Relaxed surfaces of SeGaBr (P3m1)

Miller indices refer to the conventional cell with roughly a = 3.9 Å, c = 6.4 Å. A slab's termination, or an adsorbate's site, needn't be the most stable one. Unless it was free, the lattice is the bulk crystal's, which may come from another functional.

A (0001) slab (2 Br, 2 Ga and 2 Se atoms), relaxed in r2SCAN+D4 with the first 3 atoms held:
6
Lattice="3.816 0 0 -1.908 3.3047 0 0 0 23.8433" pbc="T T F"
Br 0 2.203 10.325
Se 0 0 13.519
Ga 0 2.203 14.605
Se 0 0 6.971
Ga 0 2.203 8.071
Br 0 2.203 16.858

A (11-20) slab (9 Br, 9 Ga and 9 Se atoms), relaxed in r2SCAN+D4 with the first 9 atoms held:
27
Lattice="6.6094 0 0 0 6.5487 0 0 0 29.2038" pbc="T T F"
Se 3.305 0.658 12.694
Ga 5.508 1.744 12.694
Br 5.508 4.013 12.694
Se 0 0.658 14.602
Ga 2.203 1.744 14.602
Br 2.203 4.013 14.602
Se 3.305 0.658 16.51
Ga 5.508 1.744 16.51
Br 5.508 4.013 16.51
Br 2.947 3.192 5.888
Se 6.527 0.68 6.876
Ga 1.954 1.668 7.22
Br 5.606 3.976 8.721
Ga 5.538 1.686 8.786
Se 3.31 0.613 8.899
Br 2.252 3.967 10.604
Se 6.583 0.654 10.793
Ga 2.175 1.698 10.802
Se 6.583 0.654 18.411
Ga 2.175 1.698 18.402
Br 2.252 3.967 18.599
Se 3.31 0.613 20.305
Ga 5.538 1.686 20.418
Br 5.606 3.976 20.483
Ga 1.954 1.668 21.984
Se 6.527 0.68 22.328
Br 2.947 3.192 23.316

A (11-22) slab (10 Br, 10 Ga and 10 Se atoms), relaxed in r2SCAN+D4 with the first 14 atoms held:
30
Lattice="6.6094 0 0 0 7.5793 0 0 0 30.4657" pbc="T T F"
Se 3.305 5.266 11.916
Br 2.203 1.546 11.956
Ga 5.508 6.204 12.462
Br 5.508 0.585 13.605
Se 0 4.305 13.564
Ga 2.203 5.244 14.111
Se 3.305 3.345 15.213
Br 2.203 7.204 15.253
Ga 5.508 4.283 15.759
Se 0 2.384 16.861
Br 5.508 6.243 16.902
Ga 2.203 3.322 17.408
Se 3.305 1.424 18.51
Br 2.203 5.283 18.55
Se 6.529 0.735 6.96
Br 2.767 3.539 7.682
Ga 1.906 1.462 7.843
Se 3.295 7.264 8.666
Ga 5.541 0.606 9.121
Br 5.616 2.604 10.24
Se 6.583 6.256 10.265
Ga 2.17 7.13 10.87
Ga 5.491 2.333 19.05
Se 0.092 0.425 19.958
Br 5.479 4.204 20.347
Ga 2.289 1.297 20.782
Ga 5.418 7.337 21.843
Br 2.111 3.223 21.986
Se 3.171 7.032 21.958
Br 0.032 6.561 23.578

A (10-12) slab (14 Br, 14 Ga and 14 Se atoms), relaxed in r2SCAN+D4 with the first 20 atoms held:
42
Lattice="7.6319 0 0 0 9.3043 0 0 0 30.2218" pbc="T T F"
Ga 1.908 5.054 11.622
Ga 5.724 5.054 11.622
Se 1.908 2.725 12.401
Se 5.724 2.725 12.401
Br 1.908 6.651 13.234
Br 5.724 6.651 13.234
Ga 0 2.707 13.948
Ga 3.816 2.707 13.948
Se 0 0.377 14.727
Se 3.816 0.377 14.727
Br 0 4.303 15.559
Br 3.816 4.303 15.559
Ga 1.908 0.359 16.274
Ga 5.724 0.359 16.274
Se 1.908 7.334 17.053
Se 5.724 7.334 17.053
Br 1.908 1.956 17.885
Br 5.724 1.956 17.885
Ga 0 7.316 18.6
Ga 3.816 7.316 18.6
Br 4.262 1.364 6.85
Se 5.817 7.18 7.574
Se 1.916 7.562 7.675
Ga 2.557 0.576 8.143
Br 0.878 2.09 8.388
Ga 3.957 7.165 8.966
Ga 7.549 7.348 9.154
Se 3.811 5.009 10.109
Se 0.011 5.054 10.117
Br 3.685 9.197 10.341
Br 7.478 8.895 10.857
Se 0 5.016 19.352
Se 3.815 5.055 19.405
Br -0.001 8.885 20.231
Br 3.814 8.722 20.561
Ga 3.815 1.916 20.945
Ga 1.883 4.835 20.945
Ga 5.748 4.833 20.943
Se 1.717 2.523 21.53
Se 5.915 2.519 21.523
Br 1.884 6.284 22.699
Br 5.744 6.28 22.699
